Relaxed surfaces of Li2CuVO4 (Pmn21)

Miller indices refer to the conventional cell with roughly a = 6.3 Å, b = 5.4 Å, c = 5.0 Å. A slab's termination, or an adsorbate's site, needn't be the most stable one. Unless it was free, the lattice is the bulk crystal's, which may come from another functional.

A (010) slab (4 Cu, 8 Li, 16 O and 4 V atoms), relaxed in r2SCAN:
32
Lattice="5.0807 0 0 0 6.2847 0 0 0 23.565" pbc="T T F"
O 0.601 1.411 7.386
O 0.601 4.873 7.386
Li 2.474 1.565 7.474
Li 2.474 4.719 7.474
O 3.326 0 8.048
Cu 5.068 3.142 8.003
V 5.066 0 8.142
O 3.07 3.142 8.349
O 0.496 0 9.81
V 2.534 3.142 10.015
Cu 2.492 0 10.053
O 0.824 3.142 10.063
O 3.119 1.724 10.819
O 3.119 4.561 10.819
Li 0.014 1.566 10.866
Li 0.014 4.719 10.866
O 0.578 1.419 12.746
Li 2.554 1.577 12.699
Li 2.554 4.708 12.699
O 0.578 4.866 12.746
O 3.365 0 13.502
V 5.075 0 13.55
Cu 5.032 3.142 13.512
O 3.036 3.142 13.755
O 0.529 0 15.216
V 2.525 3.142 15.423
O 0.785 3.142 15.517
Cu 2.527 0 15.562
Li 5.014 1.577 16.091
Li 5.014 4.708 16.091
O 3.141 1.731 16.179
O 3.141 4.554 16.179

A (110) slab (6 Cu, 12 Li, 24 O and 6 V atoms), relaxed in r2SCAN:
48
Lattice="5.0807 0 0 0 8.2887 0 0 0 26.2556" pbc="T T F"
O 3.043 0.16 7.424
Li 2.508 6.653 7.725
Cu 4.888 8.193 7.731
O 0.644 6.461 7.862
O 3.147 2.804 8.442
Li 5.019 2.945 8.529
V 2.542 1.243 8.673
O 0.798 1.295 8.723
O 3.36 5.875 9.263
V 0.005 5.906 9.361
Li 2.557 4.151 9.691
O 0.593 4.302 9.678
O 3.102 0.672 10.226
Li 0.007 0.595 10.422
O 0.513 6.986 10.624
Cu 2.521 7.144 10.767
Cu 5.051 3.531 11.421
O 3.059 3.668 11.543
Li 2.55 1.777 11.74
O 0.579 1.699 11.919
O 3.109 6.345 12.488
Li 0.003 6.509 12.453
V 2.526 4.742 12.796
O 0.804 4.783 12.858
O 3.345 1.123 13.397
V 5.066 1.165 13.46
Li 2.543 7.686 13.802
O 0.569 7.85 13.768
O 3.119 4.207 14.337
Li 0.01 4.129 14.516
O 0.519 2.238 14.713
Cu 2.511 2.376 14.835
Cu 5.061 7.051 15.489
O 3.054 7.209 15.632
Li 2.547 5.311 15.834
O 0.562 5.235 16.029
O 3.133 1.604 16.578
Li 0.016 1.755 16.564
V 2.545 0 16.895
O 0.82 0.031 16.992
O 3.338 4.611 17.533
V 0.001 4.663 17.583
Li 2.478 2.961 17.727
O 0.607 3.102 17.813
O 3.185 7.734 18.394
Cu 2.348 6.002 18.524
Li 5.048 7.541 18.531
O 0.503 5.746 18.831

A (230) slab (14 Cu, 28 Li, 56 O and 14 V atoms), relaxed in r2SCAN:
112
Lattice="5.0807 0 0 0 21.7325 0 0 0 27.1607" pbc="T T F"
Li 2.525 20.965 7.405
O 3.063 1.053 7.451
O 0.671 20.721 7.481
Cu 4.903 0.699 7.681
O 3.364 19.852 8.723
V 0.021 19.877 8.837
O 0.799 1.905 8.927
V 2.542 1.869 8.88
O 0.632 18.277 8.9
O 3.146 3.447 8.964
Li 2.501 7.359 8.99
O 3.036 9.18 9.023
Li 2.506 18.21 9.023
Li 5.018 3.562 9.071
O 0.637 7.148 9.085
Cu 4.881 8.875 9.28
O 3.099 1.005 10.294
Cu 5.061 17.15 10.345
O 0.506 20.722 10.287
Li 2.554 4.531 10.443
O 3.356 6.309 10.355
Li 0.007 0.885 10.457
O 0.589 4.684 10.457
V 0 6.319 10.453
V 2.535 10.012 10.451
O 0.791 10.056 10.513
O 3.138 11.59 10.512
Cu 2.512 20.859 10.472
Li 5.009 11.716 10.632
O 0.594 15.321 10.643
Li 2.475 15.471 10.606
O 3.065 17.279 10.587
O 0.511 7.143 11.897
O 3.097 9.159 11.869
O 3.335 14.45 11.925
Li 2.549 1.815 11.987
Cu 5.05 3.593 12.02
Li 0.002 9.044 12.044
Li 2.541 12.674 11.998
O 0.58 12.85 12
V 5.064 14.486 12.006
V 2.531 18.115 12.03
O 3.112 19.745 12.008
Li 0.012 19.915 11.993
O 0.576 1.7 12.142
Cu 2.519 7.274 12.075
O 0.818 18.141 12.089
O 3.059 3.711 12.173
O 3.118 17.293 13.438
O 3.342 0.858 13.491
Cu 5.047 11.747 13.55
O 0.508 15.294 13.45
O 0.567 20.984 13.55
V 5.064 0.885 13.556
V 2.524 4.529 13.605
O 3.107 6.163 13.611
Li 0.002 6.326 13.603
Li 2.555 9.96 13.567
Cu 2.506 15.399 13.611
Li 0.014 17.186 13.594
Li 2.542 20.82 13.558
O 0.802 4.556 13.67
O 0.578 9.854 13.723
O 3.048 11.853 13.71
O 0.518 1.702 14.988
O 3.116 3.714 15.018
Cu 2.51 1.821 15.14
O 3.358 9.006 15.072
V 5.071 9.032 15.131
Li 2.542 18.102 15.116
Cu 5.059 19.872 15.086
Li 0.009 3.599 15.174
Li 2.552 7.232 15.168
O 0.571 7.401 15.153
O 0.795 12.697 15.235
V 2.524 12.661 15.155
O 3.12 14.296 15.161
Li 0 14.472 15.163
O 0.556 17.987 15.291
O 3.051 20.003 15.264
O 3.135 11.825 16.517
Li 2.469 15.43 16.529
O 0.525 9.867 16.574
Li 5.015 11.676 16.555
O 0.598 15.556 16.649
O 3.331 17.09 16.648
O 3.13 0.73 16.704
Li 0.014 0.883 16.717
Li 2.547 4.528 16.703
Cu 5.052 6.287 16.689
V 5.075 17.134 16.709
V 2.541 20.828 16.708
Cu 2.52 9.997 16.815
O 0.815 20.838 16.806
O 0.559 4.408 16.866
O 3.046 6.424 16.874
Cu 2.341 18.272 17.881
Li 2.478 1.852 18.089
Li 5.046 8.936 18.137
O 0.496 17.966 18.138
O 3.177 19.998 18.075
O 0.606 1.967 18.197
O 3.339 3.509 18.234
Li 5.041 19.787 18.17
V 0.001 3.545 18.28
V 2.561 7.269 18.324
O 3.172 8.869 18.26
O 0.824 7.295 18.437
Cu 2.363 4.714 19.479
O 0.523 4.361 19.709
O 3.212 6.425 19.68
Li 5.065 6.181 19.756

A (120) slab (10 Cu, 20 Li, 40 O and 10 V atoms), relaxed in r2SCAN:
80
Lattice="5.0807 0 0 0 13.682 0 0 0 27.7996" pbc="T T F"
O 0.666 13.205 7.41
Li 2.52 13.46 7.37
O 3.058 1.584 7.624
Cu 4.898 1.198 7.806
O 0.628 10.613 8.545
O 3.36 12.197 8.547
Li 2.504 10.528 8.665
V 0.017 12.21 8.661
V 2.533 2.229 9.137
O 0.79 2.261 9.184
O 3.136 3.787 9.407
Li 5.009 3.89 9.534
Cu 5.066 9.317 9.838
Li 2.474 7.617 9.945
O 0.591 7.47 9.967
O 3.066 9.42 10.11
O 0.502 12.886 10.197
O 3.09 1.205 10.439
Cu 2.508 13 10.403
Li 5.08 1.068 10.584
Li 2.541 4.686 11.009
O 0.579 4.86 11.029
O 3.335 6.458 11.147
V 5.063 6.482 11.225
V 2.533 10.089 11.638
O 0.821 10.109 11.695
O 3.114 11.713 11.792
Li 0.012 11.882 11.793
Li 2.544 1.811 12.216
O 0.569 1.686 12.351
Cu 5.048 3.583 12.447
O 3.055 3.67 12.625
O 0.507 7.123 12.753
O 3.121 9.115 12.944
Cu 2.508 7.219 12.954
Li 0.016 8.991 13.073
Li 2.54 12.599 13.455
O 0.566 12.769 13.456
O 3.339 0.684 13.594
V 5.06 0.708 13.657
V 2.52 4.314 14.143
O 0.798 4.337 14.206
O 3.107 5.935 14.344
Li 5.08 6.104 14.345
Li 2.556 9.713 14.727
Cu 5.049 11.485 14.846
O 0.581 9.589 14.855
O 3.048 11.581 15.047
O 0.514 1.351 15.175
Cu 2.508 1.439 15.353
O 3.109 3.335 15.449
Li 0.003 3.21 15.584
Li 2.552 6.821 16.007
O 0.573 6.991 16.007
O 3.361 8.594 16.104
V 5.074 8.614 16.162
V 2.522 12.221 16.575
O 0.795 12.245 16.652
O 3.119 0.162 16.77
Li 0.001 0.336 16.791
Li 2.54 3.954 17.215
O 0.55 3.816 17.36
Cu 5.049 5.704 17.397
O 3.043 5.817 17.603
O 0.526 9.284 17.689
O 3.131 11.234 17.833
Li 5.014 11.086 17.854
Cu 2.525 9.387 17.961
Li 2.468 1.132 18.266
O 0.596 1.235 18.393
O 3.33 2.76 18.616
V 5.073 2.792 18.663
V 2.557 6.493 19.138
Li 5.044 8.175 19.135
O 0.82 6.507 19.252
O 3.168 8.091 19.254
Cu 2.358 3.823 19.994
O 0.518 3.437 20.175
Li 5.061 5.244 20.429
O 3.207 5.498 20.389
